Relaxed structures from a DFT study of these cases:
- an O vacancy near the interface of amorphous SiO2 on amorphous InGaZnO4
- an O vacancy with 2 N in place of 2 O beside it near the interface of amorphous SiO2 on amorphous InGaZnO4

They can include metastable forms and reference structures, such as a clean host or a free molecule. Learned potentials proposed many of the starting structures, and made any amorphous part.

A periodic cell (Ga20In20N2O147Si35Zn20, charge +3, net moment 1 μB), relaxed in r2SCAN:
244
Lattice="11 0 0 0 11 0 0 0 26.3236" pbc="T T T"
O 6.901 4.545 0.077
Si 9.309 10.1 0.108
O 7.619 9.993 0.196
O 4.663 10.28 0.213
O 6.705 1.908 0.426
O 9.762 0.567 0.491
Zn 0.475 5.787 0.542
O 1.556 7.472 0.538
Zn 8.822 2.162 0.592
O 4.626 3.792 0.566
Ga 6.253 0.17 0.709
O 2.116 2.524 0.704
O 1.99 10.407 0.813
In 5.424 5.821 0.956
O 9.577 5.998 1.032
O 6.702 7.466 1.172
O 10.004 9.058 1.174
Zn 3.006 3.904 1.918
In 8.687 7.57 1.94
Ga 0.9 8.784 1.859
In 1.827 1.039 2.161
O 9.067 3.219 2.19
O 1.076 4.773 2.2
Zn 4.53 9.477 2.546
O 6.026 10.877 2.492
O 4.284 5.472 2.696
O 2.646 8.517 2.829
Ga 10.694 3.678 2.874
O 10.917 7.541 3.111
O 5.993 2.949 3.185
O 0.672 10.309 3.165
O 3.45 10.989 3.3
O 0.491 2.109 3.411
O 3.152 2.586 3.393
Zn 7.835 2.573 3.484
Zn 3.637 7.071 3.71
O 8.169 8.622 3.687
Ga 5.528 4.604 3.813
Zn 0.814 5.977 3.849
Zn 7.375 10.351 3.802
In 4.974 1.298 3.939
O 6.991 5.729 3.93
Ga 2.209 9.893 4.142
O 8.525 0.889 4.228
O 5.09 8.35 4.162
O 10.324 4.625 4.49
In 10.619 0.646 4.65
Zn 6.8 7.523 4.79
In 9.967 8.245 4.835
O 2.39 6.246 4.96
Ga 2.462 2.272 5.085
O 6.152 10.996 5.225
O 1.715 0.606 5.409
In 8.385 5.053 5.378
O 4.747 4.696 5.494
O 7.293 3.249 5.585
O 2.594 9.081 5.719
Zn 4.976 9.444 5.84
O 10.479 9.93 5.846
O 4.174 1.981 5.877
O 8.575 7.062 5.914
O 1.787 3.64 6.149
Ga 3.073 4.982 6.246
O 0.191 7.096 6.202
In 7.893 1.281 6.315
O 10.087 1.911 6.309
Zn 10.824 3.724 6.289
Ga 1.924 7.569 6.52
Ga 5.613 3.566 6.723
O 6.12 8.025 6.791
O 9.418 4.849 7.314
In 1.9 10.551 7.255
O 3.123 6.426 7.436
O 6.088 1.871 7.516
O 4.21 10.245 7.462
Ga 4.412 1.082 7.583
Ga 9.974 6.702 7.557
O 7.99 10.561 7.561
O 6.503 4.971 7.696
Zn 9.891 9.938 7.7
Zn 5.236 6.583 7.823
Ga 7.422 8.793 7.851
O 3.945 3.941 7.963
O 2.691 1.313 8.292
Zn 10.366 1.736 8.328
O 1.668 8.658 8.256
O 8.476 2.27 8.381
O 9.142 8.188 8.352
O 0.249 0.024 8.519
Ga 2.419 3.09 8.649
Ga 7.942 4.085 8.555
O 0.575 3.302 8.762
O 0.339 6.222 8.865
Ga 6.818 1.398 9.221
O 4.412 7.614 9.372
In 2.276 6.961 9.453
In 4.697 9.672 9.528
O 5.012 0.756 9.608
O 6.731 8.966 9.58
Ga 10.782 4.692 9.698
O 6.623 3.217 9.877
Zn 4.897 4.15 9.997
O 8.932 4.832 9.954
Zn 0.984 9.627 10.014
O 3.15 3.138 10.441
O 7.653 0.589 10.65
O 2.918 10.079 10.712
O 3.46 5.704 10.809
In 8.317 9.557 10.78
In 3.161 1.115 10.947
O 6.217 5.738 10.864
O 10.314 10.14 10.906
Ga 4.881 6.913 11.052
O 1.467 7.973 11.209
O 9.786 2.323 11.379
O 0.497 4.92 11.394
Ga 7.969 5.643 11.369
In 7.748 2.505 11.572
O 8.943 7.156 11.717
Ga 10.594 0.735 11.827
Zn 2.41 4.411 11.826
O 1.294 1.385 11.962
O 4.717 8.327 12.2
In 0.052 6.901 12.297
O 5.923 2.453 12.557
Zn 10.314 3.776 12.591
O 8.082 4.311 12.669
O 7.531 9.44 12.712
In 2.693 8.841 12.856
O 3.668 1.13 13.03
O 9.895 0.006 13.469
Zn 8.514 7.959 13.504
Si 5.153 1.431 13.602
Ga 5.787 9.106 13.578
O 5.961 0.023 13.706
O 10.386 5.444 13.73
O 10.37 8.369 13.696
Zn 7.922 0.118 13.814
N 2.15 4.128 13.753
O 1.791 6.923 13.772
O 1.361 10.143 13.812
In 1.854 1.822 13.994
O 10.835 2.589 14.093
Si 10.825 9.836 14.196
O 8.217 2.025 14.344
In 6.742 3.605 14.359
O 6.875 7.835 14.57
O 4.121 9.145 14.571
Si 1.976 5.603 14.659
O 5.205 2.32 14.93
Si 9.608 2.44 15.12
O 6.47 5.316 15.291
Si 9.918 5.381 15.252
N 3.377 5.593 15.599
O 8.854 6.532 15.641
O 9.274 3.958 15.673
Si 7.184 6.668 15.688
O 10.4 9.925 15.764
O 2.143 1.834 15.969
O 0.48 5.496 15.975
Si 4.143 9.581 16.159
O 9.935 1.449 16.329
O 5.46 10.499 16.34
O 7.975 10.751 16.498
O 2.82 10.364 16.616
Si 9.583 10.916 16.743
O 4.543 3.673 17.101
O 4.366 8.294 17.093
Si 2.516 0.873 17.185
Si 3.69 5.009 17.209
O 6.76 7.16 17.151
Si 6.587 0.116 17.303
O 6.383 1.718 17.458
Si 0.739 5.392 17.688
O 2.203 4.761 17.854
O 3.832 1.345 18.026
Si 5.021 2.43 18.013
Si 5.377 7.385 17.968
O 4.529 6.02 18.139
O 0.655 6.927 18.169
O 1.315 0.833 18.26
O 9.975 10.662 18.271
O 10.6 4.495 18.381
O 6.56 10.468 18.778
Si 10.962 0.664 19.099
O 10.117 2.039 19.247
O 5.848 8.021 19.379
O 5.36 3.011 19.485
O 2.625 8.074 19.53
Si 1.167 7.384 19.649
Si 10.363 3.55 19.718
Si 5.921 9.556 19.949
O 4.37 9.9 20.286
O 0.173 8.428 20.374
O 0.299 0.058 20.543
O 3.167 4.084 20.474
O 1.299 6.034 20.516
O 0.695 3.529 20.617
O 9.137 4.097 20.64
Si 4.732 3.819 20.724
Si 3.349 8.769 20.817
O 5.388 5.294 20.917
Si 1.781 4.605 21.086
Si 0.626 9.688 21.319
O 6.721 9.754 21.324
O 4.048 7.581 21.681
O 2.197 9.507 21.673
O 4.92 2.964 22.078
Si 5.038 6.368 22.079
Si 8.815 3.959 22.227
O 7.522 3.037 22.478
O 6.456 6.995 22.489
O 1.884 4.757 22.686
O 10.859 9.722 22.718
Si 6.774 10.37 22.837
O 6.098 0.833 22.939
O 8.895 8.031 22.87
Si 6.116 2.432 23.018
O 10.14 3.406 22.974
O 8.536 5.402 22.961
O 8.364 10.605 23.112
Si 7.861 6.861 23.225
O 4.364 5.537 23.326
Si 9.453 9.46 23.417
Si 2.917 5.033 23.889
O 6.097 9.406 23.926
O 5.816 2.936 24.535
Si 10.55 3.411 24.543
O 2.961 3.646 24.747
O 0.713 2.321 24.794
O 2.382 6.29 24.784
O 7.61 6.879 24.846
O 9.709 9.447 25.009
O 2.825 9.058 25.099
O 2.964 0.887 25.159
O 10.881 4.903 25.161
O 9.119 3.147 25.316
Si 2.22 2.344 25.405
In 8.713 5.249 25.662
Si 2.766 7.547 25.732
In 6.242 8.409 25.656
Si 3.095 10.443 25.929
Si 5.945 3.237 26.111
O 4.327 7.29 26.224

A periodic cell (Ga20In20N2O147Si35Zn20, charge +3, net moment 1 μB), relaxed in r2SCAN:
244
Lattice="11 0 0 0 11 0 0 0 26.3236" pbc="T T T"
Si 9.282 10.118 0.128
O 7.585 9.995 0.219
O 4.619 10.296 0.344
O 6.706 1.924 0.411
O 1.558 7.48 0.541
O 9.736 0.56 0.567
O 4.637 3.764 0.64
Zn 0.476 5.795 0.585
Zn 8.798 2.158 0.694
Ga 6.261 0.198 0.752
O 2.071 2.552 0.775
O 1.918 10.424 0.818
In 5.435 5.804 0.905
O 9.579 5.965 1.099
O 9.995 9.03 1.139
O 6.759 7.411 1.163
Zn 3.009 3.951 1.94
Ga 0.861 8.827 1.851
In 8.727 7.556 2.014
In 1.77 1.065 2.183
O 9.104 3.183 2.288
O 1.087 4.816 2.26
Zn 4.488 9.557 2.433
O 6.073 10.948 2.537
O 4.347 5.511 2.683
O 2.538 8.557 2.825
Ga 10.693 3.733 2.938
O 10.841 7.596 3.149
O 3.43 0.041 3.241
O 6.08 3 3.207
O 0.645 10.399 3.181
O 3.229 2.641 3.371
O 0.59 2.217 3.587
Zn 7.9 2.584 3.628
Zn 3.6 7.108 3.595
Ga 5.585 4.644 3.804
O 8.157 8.615 3.782
In 4.986 1.352 3.881
Zn 0.774 6.043 3.893
Zn 7.349 10.38 3.907
O 7.077 5.765 3.994
O 5.033 8.418 3.98
Ga 2.21 9.947 4.133
O 8.566 0.857 4.331
O 10.246 4.728 4.51
Zn 6.647 7.554 4.617
In 10.649 0.665 4.727
O 2.424 6.275 4.907
In 9.957 8.302 4.918
Ga 2.422 2.34 4.994
O 6.047 0.066 5.299
O 1.824 0.64 5.431
O 4.848 4.802 5.487
In 8.317 5.143 5.567
O 7.326 3.23 5.663
O 2.745 9.12 5.672
O 4.225 2.095 5.817
Zn 4.941 9.418 5.769
O 10.783 9.893 5.883
O 1.789 3.694 6.077
Zn 10.839 3.736 6.171
Ga 3.125 5 6.196
O 0.257 7.085 6.166
O 8.632 7.202 6.244
In 7.895 1.254 6.397
O 10.132 1.932 6.36
Ga 1.998 7.606 6.424
O 6.108 7.963 6.597
Ga 5.616 3.58 6.738
O 8.206 10.328 7.198
In 2.017 10.563 7.243
Ga 4.54 1.02 7.303
O 9.542 4.826 7.316
O 3.213 6.496 7.347
Ga 7.639 8.572 7.526
O 4.309 10.222 7.514
Ga 10.135 6.698 7.605
O 6.081 1.909 7.707
O 6.651 4.956 7.658
Zn 5.297 6.536 7.696
Zn 10.051 9.948 7.71
O 3.936 4.033 7.774
O 1.742 8.645 8.162
Zn 10.461 1.765 8.322
O 2.965 1.299 8.357
O 8.482 2.16 8.441
O 0.401 0.074 8.514
O 9.354 8.179 8.514
Ga 2.604 3.096 8.594
Ga 8.025 4.024 8.569
O 0.754 3.229 8.841
O 0.536 6.174 8.831
In 2.466 6.966 9.347
O 4.592 7.534 9.327
O 6.91 8.889 9.286
Ga 6.885 1.525 9.48
In 4.926 9.614 9.501
Ga 10.918 4.663 9.612
O 9.082 4.914 9.815
Zn 1.073 9.579 9.871
O 5.331 0.601 10.002
O 6.834 3.312 10.083
O 3.313 3.108 10.412
In 8.548 8.975 10.521
O 3.01 9.996 10.595
In 3.246 1.037 10.748
Zn 5.119 3.96 10.714
O 10.331 9.977 10.69
O 3.585 5.694 10.844
O 7.84 0.792 11.033
Ga 5.019 6.867 11.022
O 1.533 7.96 11.035
O 9.689 2.158 11.154
O 6.363 5.69 11.179
Ga 8.179 5.604 11.291
O 0.571 4.872 11.382
Ga 10.558 0.585 11.531
O 9.12 7.148 11.6
O 1.278 1.207 11.718
Zn 2.477 4.35 11.673
O 4.808 8.384 12.017
In 7.692 2.757 12.096
In 0.18 6.9 12.159
O 5.615 2.667 12.442
Zn 10.508 3.558 12.365
O 7.568 9.266 12.424
O 8.748 4.468 12.591
In 2.792 8.915 12.612
O 3.628 0.983 12.864
Zn 8.002 0.075 13.11
O 9.989 10.871 13.224
O 6.039 0.101 13.388
Si 5.094 1.434 13.433
O 2.016 7.008 13.45
Ga 5.828 9.187 13.385
Zn 8.514 7.904 13.488
N 2.673 4.341 13.617
O 10.418 8.226 13.633
In 1.725 1.223 13.818
O 1.359 10.051 13.803
O 8.312 1.872 13.946
O 10.95 2.482 13.889
Si 10.779 9.73 14.094
O 0.141 5.456 14.154
Si 1.823 5.701 14.358
O 4.136 9.311 14.365
O 6.753 7.904 14.452
O 6.094 5.304 14.618
Si 9.604 2.339 14.825
In 4.546 4.04 14.795
O 4.952 2.084 14.884
O 8.571 6.3 15.039
Si 9.869 5.316 15.271
Si 6.894 6.503 15.293
O 9.322 3.829 15.405
O 10.194 9.837 15.603
O 2.131 1.829 15.702
N 2.878 5.668 15.696
Si 4.138 9.658 15.975
O 9.924 1.369 16.066
O 5.418 10.592 16.251
O 10.726 5.769 16.527
O 2.795 10.403 16.477
O 7.891 10.853 16.595
Si 9.502 10.904 16.623
O 4.366 8.298 16.809
O 6.516 6.741 16.852
Si 2.442 0.922 16.995
O 4.224 3.841 17.013
Si 6.474 0.254 17.269
Si 3.25 5.164 17.326
O 6.219 1.869 17.376
Si 5.284 7.351 17.743
O 3.691 1.465 17.89
Si 4.857 2.553 17.928
O 1.22 0.936 18.037
O 1.823 4.891 18.008
Si 0.284 5.48 17.997
O 4.228 6.157 18.118
O 10.019 10.608 18.113
O 0.278 6.96 18.612
O 10.335 4.414 18.699
O 6.345 10.653 18.767
Si 10.973 0.591 18.987
O 5.885 8.086 19.054
O 10.059 1.883 19.321
O 5.174 3.189 19.363
O 2.436 7.916 19.783
Si 5.804 9.55 19.818
Si 10.238 3.36 19.921
Si 0.957 7.304 20.022
O 4.234 9.77 20.155
O 0.479 10.934 20.356
O 3.041 4.119 20.506
Si 4.62 3.886 20.71
O 0.605 3.362 20.781
O 8.977 3.829 20.819
O 1.063 5.921 20.83
O 0.063 8.38 20.8
O 5.29 5.348 20.912
Si 3.275 8.722 20.919
Si 1.655 4.484 21.236
O 6.558 9.662 21.24
Si 0.637 9.759 21.44
O 4.095 7.627 21.793
O 2.203 9.536 21.821
O 4.895 2.966 21.999
Si 5.045 6.37 22.147
Si 8.742 3.876 22.411
O 6.5 6.932 22.527
O 5.955 0.775 22.804
O 7.427 3.028 22.765
O 1.885 4.573 22.821
O 10.784 10.043 22.76
Si 6.647 10.311 22.753
O 8.94 8.067 22.857
Si 5.979 2.362 23.036
O 8.581 5.397 23.013
O 8.23 10.592 23.006
O 10.097 3.342 23.103
Si 7.929 6.874 23.243
O 4.365 5.497 23.362
Si 9.393 9.55 23.391
O 6.029 9.377 23.909
Si 2.918 5.021 23.963
O 5.557 2.738 24.561
Si 10.562 3.411 24.654
O 2.39 6.345 24.75
O 0.733 2.317 24.853
O 2.97 3.697 24.907
O 7.701 6.938 24.863
O 9.617 9.536 24.985
O 2.835 9.09 25.129
O 2.986 0.919 25.237
O 10.917 4.915 25.209
O 9.148 3.171 25.449
Si 2.222 2.365 25.486
In 8.719 5.261 25.718
Si 2.77 7.57 25.742
In 6.299 8.403 25.658
Si 3.07 10.463 25.983
Si 5.879 3.197 26.075
O 6.806 4.554 26.159
O 4.336 7.308 26.228

A periodic cell (Ga20In20N2O147Si35Zn20, charge +3, net moment 1 μB), relaxed in r2SCAN:
244
Lattice="11 0 0 0 11 0 0 0 26.3236" pbc="T T T"
Si 9.291 10.089 0.107
O 7.601 9.986 0.183
O 4.695 10.272 0.169
O 9.746 0.549 0.518
O 6.726 1.909 0.479
Zn 0.462 5.792 0.539
O 1.537 7.482 0.522
Zn 8.827 2.15 0.642
O 4.636 3.765 0.619
Ga 6.258 0.169 0.729
O 2.139 2.522 0.735
O 2.023 10.41 0.831
In 5.401 5.811 0.912
O 9.552 5.998 1.003
O 6.647 7.474 1.159
O 9.985 9.041 1.167
In 8.634 7.554 1.905
Ga 0.899 8.768 1.861
Zn 3.018 3.9 1.957
In 1.874 1.034 2.181
O 9.066 3.271 2.185
O 1.094 4.785 2.187
O 6.032 10.851 2.507
Zn 4.572 9.443 2.595
O 4.298 5.474 2.686
O 2.671 8.496 2.824
Ga 10.713 3.691 2.854
O 10.936 7.539 3.095
O 5.985 2.939 3.176
O 0.682 10.273 3.19
O 0.473 2.093 3.348
O 3.479 10.969 3.329
O 3.155 2.55 3.413
Zn 7.835 2.631 3.481
O 8.149 8.6 3.649
Zn 3.666 7.053 3.715
Ga 5.563 4.612 3.787
Zn 0.842 5.989 3.836
Zn 7.436 10.361 3.786
O 7.027 5.737 3.907
In 5.008 1.281 3.973
Ga 2.238 9.861 4.134
O 8.53 0.943 4.159
O 5.105 8.332 4.208
O 10.339 4.662 4.449
In 10.617 0.656 4.608
Zn 6.826 7.519 4.803
In 9.959 8.274 4.784
O 2.405 6.248 4.965
Ga 2.485 2.228 5.114
O 6.244 10.991 5.25
O 1.666 0.586 5.438
In 8.404 5.057 5.381
O 7.336 3.256 5.546
O 4.79 4.676 5.455
O 2.629 9.103 5.728
O 10.03 10.038 5.781
O 4.162 1.851 5.902
O 8.622 7.053 5.907
Zn 5.042 9.451 5.869
O 1.782 3.648 6.055
Zn 10.853 3.766 6.209
Ga 3.11 4.96 6.237
O 0.216 7.244 6.181
In 7.928 1.281 6.264
O 10.11 1.954 6.252
Ga 1.977 7.57 6.498
Ga 5.654 3.606 6.746
O 6.193 8.051 6.825
O 9.506 4.862 7.296
In 2.059 10.58 7.284
O 3.157 6.444 7.422
O 6.168 1.933 7.514
Ga 9.99 6.754 7.5
O 4.277 10.233 7.51
Ga 4.545 1.067 7.655
O 6.59 4.989 7.669
Zn 9.896 10.025 7.702
O 3.928 3.959 7.757
Zn 5.292 6.56 7.829
O 7.879 10.717 7.806
Ga 7.444 8.844 7.919
Zn 10.513 1.815 8.245
O 8.62 2.282 8.337
O 9.187 8.27 8.315
O 1.737 8.695 8.257
O 0.327 0.07 8.421
O 2.824 1.328 8.437
Ga 7.987 4.062 8.559
Ga 2.566 3.15 8.658
O 0.719 3.343 8.801
O 0.368 6.28 8.803
Ga 7.075 1.212 9.138
In 2.309 6.988 9.436
O 4.493 7.564 9.371
O 5.198 0.692 9.601
Ga 10.802 4.747 9.617
In 4.803 9.62 9.606
O 6.809 8.865 9.666
O 6.835 3.109 9.861
O 8.954 4.952 9.892
Zn 0.99 9.609 9.921
O 3.368 3.183 10.435
O 7.806 0.511 10.709
Zn 5.242 3.8 10.703
O 2.985 10.075 10.71
In 3.211 1.118 10.846
O 10.364 10.153 10.8
O 3.328 5.862 10.934
In 8.413 9.437 10.851
O 6.177 5.599 11.08
Ga 4.876 6.857 11.068
O 1.418 8.052 11.158
O 9.896 2.386 11.281
O 0.484 4.974 11.335
Ga 8.006 5.645 11.37
In 7.871 2.414 11.596
Ga 10.638 0.76 11.682
Zn 2.355 4.372 11.659
O 1.346 1.4 11.847
O 8.927 7.188 11.768
O 4.793 8.389 12.103
In 0.079 6.936 12.284
O 5.876 2.601 12.354
Zn 10.36 3.836 12.558
O 8.21 4.288 12.619
In 2.731 8.966 12.705
O 7.603 9.407 12.769
O 3.693 1.232 12.945
O 9.955 0.055 13.339
O 5.984 0.134 13.494
Si 5.184 1.557 13.476
Ga 5.781 9.212 13.515
N 2.323 4.079 13.589
O 2.042 6.961 13.566
Zn 7.955 0.096 13.72
Zn 8.551 7.956 13.661
O 10.446 8.418 13.68
O 10.497 5.498 13.758
O 1.403 10.246 13.775
In 1.845 1.735 13.915
O 8.242 1.993 14.12
O 10.874 2.662 14.077
Si 10.859 9.916 14.128
In 6.843 3.704 14.301
Si 2.392 5.618 14.307
O 4.081 9.267 14.458
O 6.747 8.105 14.714
O 5.33 2.41 14.817
O 6.211 5.532 14.75
Si 9.567 2.465 14.989
Si 9.8 5.414 15.205
O 8.62 6.546 15.336
O 9.014 3.978 15.429
Si 6.947 6.713 15.519
N 3.237 5.573 15.706
O 10.363 10.045 15.674
O 2.192 1.8 15.877
Si 4.117 9.614 16.069
O 0.016 5.521 16.239
O 9.835 1.547 16.268
O 5.407 10.574 16.252
O 7.925 10.814 16.445
O 2.789 10.335 16.617
Si 9.531 10.997 16.682
O 4.402 8.277 16.922
Si 2.486 0.866 17.135
O 6.583 6.813 17.078
Si 6.527 0.167 17.239
O 4.425 3.718 17.199
Si 3.486 5.004 17.323
O 6.315 1.766 17.426
O 1.977 4.725 17.85
Si 0.491 5.394 17.782
Si 5.274 7.329 17.901
O 3.782 1.335 18.011
Si 4.954 2.436 18.034
O 1.245 0.891 18.166
O 4.272 6.093 18.207
O 9.935 10.698 18.198
O 0.535 6.917 18.314
O 10.428 4.49 18.578
O 6.494 10.492 18.704
Si 10.94 0.652 19.065
O 5.829 8.028 19.247
O 10.067 1.989 19.329
O 5.326 2.952 19.523
O 2.568 8.07 19.578
Si 10.271 3.493 19.848
Si 1.13 7.343 19.75
Si 5.886 9.547 19.867
O 4.343 9.879 20.244
O 3.103 3.972 20.456
O 0.15 8.363 20.525
O 0.348 10.986 20.46
O 1.329 5.99 20.596
O 0.617 3.487 20.727
Si 4.674 3.769 20.745
O 9.029 4.007 20.764
Si 3.335 8.767 20.835
O 5.292 5.262 20.907
Si 1.754 4.534 21.125
O 6.702 9.715 21.242
Si 0.633 9.682 21.353
O 4.08 7.594 21.683
O 2.206 9.511 21.722
O 4.873 2.954 22.121
Si 5.034 6.351 22.077
Si 8.763 3.905 22.353
O 6.496 6.918 22.427
O 7.462 3.014 22.642
O 1.916 4.676 22.719
O 10.836 9.806 22.731
Si 6.732 10.317 22.766
O 6.036 0.774 22.868
O 8.918 8.007 22.873
O 10.112 3.348 23.044
Si 6.04 2.363 23.061
O 8.538 5.367 23.094
O 8.313 10.57 23.069
Si 7.86 6.858 23.245
O 4.374 5.551 23.354
Si 9.433 9.464 23.405
O 6.068 9.329 23.843
Si 2.925 5.037 23.911
O 5.7 2.773 24.596
Si 10.567 3.391 24.597
O 2.353 6.317 24.747
O 0.742 2.314 24.831
O 2.977 3.681 24.815
O 7.579 6.92 24.857
O 9.684 9.465 24.997
O 2.813 9.076 25.093
O 2.988 0.902 25.176
O 10.894 4.897 25.169
Si 2.248 2.357 25.441
O 9.145 3.137 25.384
In 8.698 5.248 25.623
In 6.189 8.436 25.639
Si 2.743 7.56 25.712
Si 3.111 10.451 25.93
Si 5.926 3.198 26.131
O 4.298 7.285 26.198
O 6.86 4.542 26.297

A periodic cell (Ga20In20N2O147Si35Zn20, charge +4), relaxed in r2SCAN:
244
Lattice="11 0 0 0 11 0 0 0 26.3236" pbc="T T T"
Si 9.279 10.075 0.111
O 7.594 9.954 0.186
O 4.7 10.233 0.216
O 6.745 1.885 0.416
O 1.558 7.457 0.511
O 9.717 0.528 0.574
O 4.679 3.713 0.646
Zn 0.465 5.784 0.573
Ga 6.275 0.157 0.73
Zn 8.811 2.137 0.693
O 2.179 2.486 0.78
O 2.016 10.375 0.825
In 5.418 5.77 0.866
O 9.543 5.964 1.015
O 9.994 9.01 1.141
O 6.642 7.445 1.151
Ga 0.94 8.758 1.837
In 8.627 7.542 1.891
Zn 3.045 3.876 1.974
In 1.891 0.996 2.202
O 1.103 4.742 2.188
O 9.059 3.213 2.258
Zn 4.623 9.419 2.544
O 6.091 10.845 2.514
O 4.341 5.436 2.662
O 2.741 8.47 2.795
Ga 10.73 3.64 2.862
O 10.997 7.512 3.065
O 6.059 2.892 3.187
O 0.744 10.25 3.178
O 3.528 10.949 3.291
O 0.494 2.052 3.368
O 3.208 2.55 3.454
Zn 7.891 2.525 3.593
Zn 3.725 7.022 3.678
O 8.207 8.597 3.658
Ga 5.607 4.572 3.757
Zn 0.866 5.949 3.834
Zn 7.437 10.33 3.841
O 7.074 5.694 3.893
In 5.045 1.251 3.966
Ga 2.301 9.824 4.107
O 5.18 8.287 4.165
O 8.594 0.838 4.294
O 10.382 4.604 4.46
In 10.701 0.612 4.668
Zn 6.878 7.476 4.798
In 10.028 8.224 4.768
O 2.462 6.212 4.921
Ga 2.59 2.24 5.162
O 6.207 10.945 5.269
O 1.804 0.59 5.426
O 4.848 4.665 5.436
In 8.437 5.006 5.369
O 7.379 3.177 5.573
O 2.748 9.061 5.689
O 8.632 7.031 5.847
O 10.543 9.882 5.813
O 4.3 1.915 5.944
Zn 5.044 9.382 5.864
O 0.264 7.074 6.121
O 1.857 3.615 6.16
Zn 10.905 3.697 6.199
Ga 3.177 4.972 6.216
O 10.189 1.882 6.324
In 7.975 1.244 6.391
Ga 2 7.55 6.442
Ga 5.663 3.533 6.723
O 6.218 7.972 6.795
O 9.548 4.803 7.243
In 2.091 10.541 7.239
O 3.223 6.465 7.375
Ga 10.088 6.649 7.506
O 4.321 10.193 7.534
O 6.221 1.911 7.642
O 6.635 4.92 7.645
O 8.105 10.516 7.602
Ga 4.617 1.015 7.672
Zn 10.011 9.905 7.673
O 3.986 3.999 7.771
Zn 5.338 6.481 7.81
Ga 7.543 8.74 7.834
O 1.726 8.646 8.165
Zn 10.506 1.754 8.316
O 9.269 8.133 8.285
O 0.397 0.031 8.447
O 2.876 1.319 8.385
O 8.605 2.231 8.405
Ga 2.576 3.146 8.554
Ga 8.031 4.045 8.563
O 0.498 6.172 8.765
O 0.737 3.267 8.85
Ga 7.025 1.431 9.408
In 2.384 6.978 9.374
O 4.547 7.495 9.377
Ga 10.855 4.699 9.624
O 6.852 8.878 9.573
In 4.849 9.584 9.614
O 5.21 0.681 9.67
O 9.027 5.054 9.769
Zn 0.982 9.602 9.846
O 6.909 3.231 10.028
O 3.349 3.178 10.377
O 2.966 10.04 10.607
In 3.169 1.096 10.727
O 10.308 10.117 10.69
Zn 5.218 3.826 10.755
In 8.365 9.463 10.834
O 7.785 0.604 10.897
O 3.382 5.845 10.967
O 1.424 8.051 11.02
O 6.256 5.621 11.141
Ga 4.944 6.85 11.101
O 9.787 2.354 11.177
Ga 8.105 5.679 11.289
O 0.527 4.986 11.366
Ga 10.526 0.733 11.564
Zn 2.405 4.324 11.618
O 1.272 1.302 11.724
O 8.969 7.272 11.657
In 7.812 2.64 11.987
O 4.813 8.456 12.009
In 0.068 7 12.162
O 5.706 2.598 12.342
Zn 10.49 3.72 12.448
O 8.666 4.498 12.552
In 2.74 8.987 12.615
O 3.621 1.038 12.813
O 7.571 9.405 12.768
O 9.93 10.968 13.228
Si 5.073 1.51 13.408
O 5.973 0.157 13.512
N 2.712 4.551 13.475
O 1.938 7.186 13.498
Ga 5.76 9.222 13.486
Zn 7.941 0.138 13.628
Zn 8.473 7.884 13.588
O 10.375 8.333 13.643
In 1.739 1.339 13.821
O 1.326 10.17 13.769
O 10.936 2.559 13.923
O 8.296 1.988 14.005
O 0.123 5.551 14.124
Si 10.757 9.835 14.083
Si 1.852 5.799 14.296
O 4.056 9.333 14.38
O 6.632 7.87 14.502
O 6.163 5.245 14.66
O 4.855 2.25 14.802
In 4.452 4.216 14.768
Si 9.604 2.45 14.874
O 8.563 6.388 15.071
Si 9.889 5.422 15.277
Si 6.864 6.491 15.342
O 9.332 3.941 15.433
O 10.204 9.957 15.604
O 2.097 1.837 15.74
N 2.817 5.577 15.676
Si 4.07 9.663 15.997
O 9.882 1.477 16.121
O 5.357 10.602 16.231
O 10.743 5.877 16.531
O 2.735 10.401 16.518
O 7.851 10.905 16.451
Si 9.468 10.991 16.621
O 4.333 8.3 16.805
O 6.466 6.711 16.895
Si 2.394 0.925 17.033
O 4.174 3.831 17.043
Si 6.445 0.26 17.215
O 6.168 1.863 17.334
Si 3.169 5.13 17.315
Si 5.216 7.334 17.753
O 3.653 1.453 17.922
Si 4.819 2.551 17.924
O 1.758 4.855 18.032
Si 0.255 5.519 18.003
O 1.154 0.944 18.055
O 4.129 6.16 18.095
O 9.902 10.684 18.131
O 0.307 6.982 18.65
O 10.245 4.49 18.686
O 6.401 10.613 18.697
Si 10.896 0.637 19.007
O 5.821 8.071 19.062
O 10.003 1.946 19.335
O 5.199 3.157 19.363
O 2.475 8.005 19.762
Si 5.831 9.555 19.784
Si 10.182 3.434 19.908
Si 1.027 7.335 20.033
O 4.282 9.849 20.169
O 0.393 10.96 20.368
O 3.033 4.009 20.491
O 0.555 3.438 20.748
Si 4.621 3.866 20.691
O 0.113 8.382 20.829
O 8.95 3.908 20.852
O 5.21 5.368 20.86
O 1.213 5.968 20.852
Si 3.307 8.8 20.91
Si 1.676 4.475 21.216
O 6.628 9.662 21.185
Si 0.645 9.787 21.439
O 4.114 7.688 21.785
O 2.225 9.626 21.795
O 4.942 2.996 22.007
Si 5.023 6.389 22.103
Si 8.752 3.874 22.445
O 6.515 6.877 22.463
Si 6.668 10.297 22.702
O 5.974 0.761 22.755
O 7.462 3 22.808
O 1.891 4.498 22.81
O 10.8 10.035 22.773
O 8.944 8.04 22.864
Si 6.002 2.34 23.028
O 8.243 10.571 23.017
O 10.116 3.322 23.108
O 8.576 5.372 23.142
O 4.346 5.524 23.331
Si 7.9 6.878 23.254
Si 9.409 9.528 23.384
O 6.024 9.338 23.822
Si 2.919 4.999 23.935
O 5.576 2.676 24.566
Si 10.614 3.377 24.644
O 2.338 6.314 24.709
O 0.787 2.304 24.872
O 3.01 3.692 24.908
O 7.63 6.966 24.867
O 9.652 9.514 24.978
O 2.835 9.058 25.088
O 3.024 0.884 25.207
O 10.925 4.899 25.188
Si 2.291 2.34 25.485
O 9.217 3.141 25.477
In 8.707 5.249 25.609
In 6.187 8.427 25.617
Si 2.753 7.535 25.688
Si 3.122 10.423 25.942
Si 5.912 3.154 26.069
O 6.831 4.519 26.14
O 4.312 7.241 26.155
